Relaxed structures: Fm-3m Al(100) on Fm-3m K2Pt(111)

15 cells of Al(100) on 5 of K2Pt(111), with [01-2] along [1-21]; the film is strained by +3.2% and −0.7% in the plane and −1.1% along its normal. The learned potential PET-MAD placed the film on the substrate, for up to three pairs of terminations. DFT then relaxed up to 6 Å on each side of the interface, with the rest of the substrate held and the rest of the film rigid, and the same atoms of each slab alone.

The interface (Al90K60Pt30), relaxed in r2SCAN+rVV10:
180
Lattice="0 9.1797 0 -13.2498 -4.5899 0 0 0 50.4" pbc="T T F"
K -13.242 -4.576 6.531
K -10.592 0.014 6.531
K -5.292 0.014 6.531
K -7.942 4.604 6.531
K -2.642 4.604 6.531
Pt -10.595 -3.047 7.689
Pt -13.245 1.543 7.689
Pt -7.945 1.543 7.689
Pt -2.645 1.543 7.689
Pt -5.295 6.133 7.689
K -13.24 -1.517 8.768
K -7.94 -1.517 8.768
K -10.59 3.073 8.768
K -5.29 3.073 8.768
K -2.64 7.663 8.768
K -10.599 -3.058 10.921
K -7.949 1.532 10.921
K -2.649 1.532 10.921
K -5.299 6.122 10.921
K 0.001 6.122 10.921
Pt -7.95 -1.53 11.989
Pt -10.6 3.06 11.989
Pt -5.3 3.06 11.989
Pt 0 3.06 11.989
Pt -2.65 7.65 11.989
K -10.6 0 13.071
K -5.3 0 13.071
K 0 0 13.071
K -7.95 4.59 13.071
K -2.65 4.59 13.071
K -7.95 -1.53 15.235
K -10.6 3.06 15.235
K -5.3 3.06 15.235
K 0 3.06 15.235
K -2.65 7.65 15.235
Pt -10.6 0 16.316
Pt -5.3 0 16.316
Pt 0 0 16.316
Pt -7.95 4.59 16.316
Pt -2.65 4.59 16.316
K -10.6 -3.06 17.398
K -7.95 1.53 17.398
K -2.65 1.53 17.398
K -5.3 6.12 17.398
K 0 6.12 17.398
K -10.6 0 19.562
K -5.3 0 19.562
K 0 0 19.562
K -7.95 4.59 19.562
K -2.65 4.59 19.562
Pt -10.6 -3.06 20.644
Pt -7.95 1.53 20.644
Pt -2.65 1.53 20.644
Pt -5.3 6.12 20.644
Pt 0 6.12 20.644
K -7.95 -1.53 21.726
K -10.6 3.06 21.726
K -5.3 3.06 21.726
K 0 3.06 21.726
K -2.65 7.65 21.726
K -10.6 -3.06 23.889
K -7.95 1.53 23.889
K -2.65 1.53 23.889
K -5.3 6.12 23.889
K 0 6.12 23.889
Pt -7.95 -1.53 24.971
Pt -10.6 3.06 24.971
Pt -5.3 3.06 24.971
Pt 0 3.06 24.971
Pt -2.65 7.65 24.971
K -10.598 0.001 26.105
K -5.298 -0.001 26.105
K -0.002 -0.001 26.11
K -7.948 4.588 26.12
K -2.648 4.589 26.106
K -7.951 -1.54 28.28
K -10.603 3.059 28.293
K -5.293 3.052 28.283
K -0.007 3.064 28.281
K -2.651 7.634 28.285
Pt -10.597 -0.005 29.393
Pt -5.301 -0.008 29.389
Pt -7.952 4.584 29.435
Pt -2.644 4.584 29.402
Pt -0.007 9.176 29.405
K -10.611 -3.034 30.516
K -7.932 1.513 30.509
K -2.64 1.5 30.531
K -5.321 6.093 30.534
K -13.239 1.539 30.555
Al -7.927 4.567 33.661
Al -0.856 8.245 33.74
Al -13.218 -2.78 33.758
Al -7.038 -1.858 33.784
Al -9.686 -0.926 33.76
Al -12.338 -0.044 33.792
Al -3.506 -0.036 33.814
Al -6.147 0.879 33.775
Al -11.451 2.728 33.802
Al -5.269 3.638 33.779
Al -1.747 5.483 33.78
Al -8.808 1.821 33.874
Al -2.623 2.745 33.852
Al -10.57 5.475 33.897
Al -4.383 6.399 33.889
Al -8.791 -2.774 35.8
Al -11.455 -1.857 35.808
Al -5.277 -0.94 35.815
Al -7.92 -0.03 35.808
Al -10.581 0.885 35.809
Al -1.732 0.891 35.803
Al -13.224 1.81 35.798
Al -4.394 1.807 35.809
Al -7.029 2.74 35.798
Al -0.847 3.648 35.809
Al -9.676 3.651 35.815
Al -12.355 4.556 35.806
Al -3.506 4.561 35.82
Al -6.175 5.468 35.798
Al -2.603 7.326 35.814
Al -13.22 -2.779 37.814
Al -7.035 -1.864 37.818
Al -9.686 -0.947 37.812
Al -12.338 -0.023 37.818
Al -3.504 -0.026 37.815
Al -6.158 0.898 37.814
Al -8.804 1.807 37.814
Al -11.452 2.728 37.812
Al -2.62 2.725 37.815
Al -5.27 3.646 37.817
Al -7.922 4.564 37.814
Al -10.573 5.483 37.813
Al -1.737 5.481 37.815
Al -4.391 6.401 37.811
Al -0.853 8.235 37.819
Al -8.804 -2.78 39.788
Al -11.454 -1.862 39.788
Al -5.271 -0.944 39.788
Al -7.921 -0.026 39.788
Al -10.571 0.892 39.788
Al -1.738 0.892 39.788
Al -13.221 1.81 39.788
Al -4.388 1.81 39.788
Al -7.038 2.728 39.788
Al -9.688 3.646 39.788
Al -0.854 3.646 39.788
Al -12.338 4.564 39.788
Al -3.504 4.564 39.788
Al -6.154 5.482 39.788
Al -2.621 7.318 39.788
Al -13.221 -2.778 41.78
Al -7.038 -1.86 41.78
Al -9.688 -0.942 41.78
Al -12.338 -0.024 41.78
Al -3.505 -0.024 41.78
Al -6.155 0.894 41.78
Al -8.805 1.812 41.78
Al -11.455 2.73 41.78
Al -2.621 2.73 41.78
Al -5.271 3.648 41.78
Al -7.921 4.566 41.78
Al -10.571 5.484 41.78
Al -1.738 5.484 41.78
Al -4.388 6.402 41.78
Al -0.855 8.238 41.78
Al -8.806 -2.78 43.792
Al -11.456 -1.862 43.792
Al -5.273 -0.944 43.792
Al -7.923 -0.026 43.792
Al -10.572 0.892 43.792
Al -1.739 0.892 43.792
Al -13.223 1.81 43.792
Al -4.389 1.81 43.792
Al -7.039 2.728 43.792
Al -9.689 3.646 43.792
Al -0.856 3.646 43.792
Al -12.339 4.564 43.792
Al -3.506 4.563 43.792
Al -6.156 5.482 43.792
Al -2.623 7.317 43.792

The strained slab of Fm-3m Al(100) alone (Al90), relaxed in r2SCAN+rVV10:
90
Lattice="0 9.1797 0 -13.2498 -4.5899 0 0 0 23.04" pbc="T T F"
Al -13.221 -2.779 6.527
Al -7.038 -1.861 6.528
Al -9.688 -0.943 6.528
Al -12.338 -0.025 6.528
Al -3.505 -0.025 6.528
Al -6.155 0.893 6.528
Al -8.805 1.811 6.528
Al -11.455 2.729 6.528
Al -2.621 2.729 6.528
Al -5.271 3.647 6.528
Al -7.921 4.565 6.528
Al -10.572 5.483 6.528
Al -1.738 5.483 6.528
Al -4.388 6.4 6.528
Al -0.855 8.237 6.528
Al -8.805 -2.779 8.536
Al -11.454 -1.861 8.535
Al -5.271 -0.943 8.536
Al -7.921 -0.025 8.536
Al -10.571 0.893 8.535
Al -1.738 0.893 8.535
Al -13.221 1.811 8.535
Al -4.388 1.811 8.535
Al -7.038 2.729 8.536
Al -9.688 3.647 8.536
Al -0.855 3.647 8.535
Al -12.338 4.565 8.535
Al -3.504 4.565 8.535
Al -6.154 5.483 8.535
Al -2.621 7.319 8.536
Al -13.221 -2.779 10.543
Al -7.038 -1.861 10.543
Al -9.688 -0.943 10.543
Al -12.338 -0.025 10.543
Al -3.504 -0.025 10.543
Al -6.154 0.893 10.543
Al -8.805 1.811 10.543
Al -11.455 2.729 10.543
Al -2.621 2.729 10.543
Al -5.271 3.646 10.543
Al -7.921 4.564 10.543
Al -10.571 5.482 10.543
Al -1.738 5.482 10.543
Al -4.388 6.4 10.543
Al -0.855 8.236 10.543
Al -8.804 -2.78 12.521
Al -11.454 -1.862 12.521
Al -5.271 -0.944 12.521
Al -7.921 -0.026 12.521
Al -10.571 0.892 12.521
Al -1.737 0.892 12.521
Al -13.22 1.81 12.521
Al -4.387 1.81 12.521
Al -7.037 2.728 12.521
Al -9.687 3.646 12.521
Al -0.854 3.646 12.521
Al -12.337 4.564 12.521
Al -3.504 4.564 12.521
Al -6.154 5.482 12.521
Al -2.621 7.318 12.521
Al -13.221 -2.778 14.513
Al -7.038 -1.86 14.513
Al -9.688 -0.942 14.513
Al -12.338 -0.024 14.513
Al -3.504 -0.024 14.513
Al -6.154 0.894 14.513
Al -8.804 1.812 14.513
Al -11.454 2.73 14.513
Al -2.621 2.73 14.513
Al -5.271 3.648 14.513
Al -7.921 4.566 14.513
Al -10.571 5.484 14.513
Al -1.738 5.484 14.513
Al -4.388 6.402 14.513
Al -0.854 8.238 14.513
Al -8.806 -2.78 16.525
Al -11.456 -1.862 16.525
Al -5.272 -0.944 16.525
Al -7.922 -0.026 16.525
Al -10.572 0.892 16.525
Al -1.739 0.892 16.525
Al -13.222 1.81 16.525
Al -4.389 1.81 16.525
Al -7.039 2.728 16.525
Al -9.689 3.646 16.525
Al -0.856 3.646 16.525
Al -12.339 4.564 16.525
Al -3.506 4.564 16.525
Al -6.156 5.482 16.525
Al -2.622 7.317 16.525
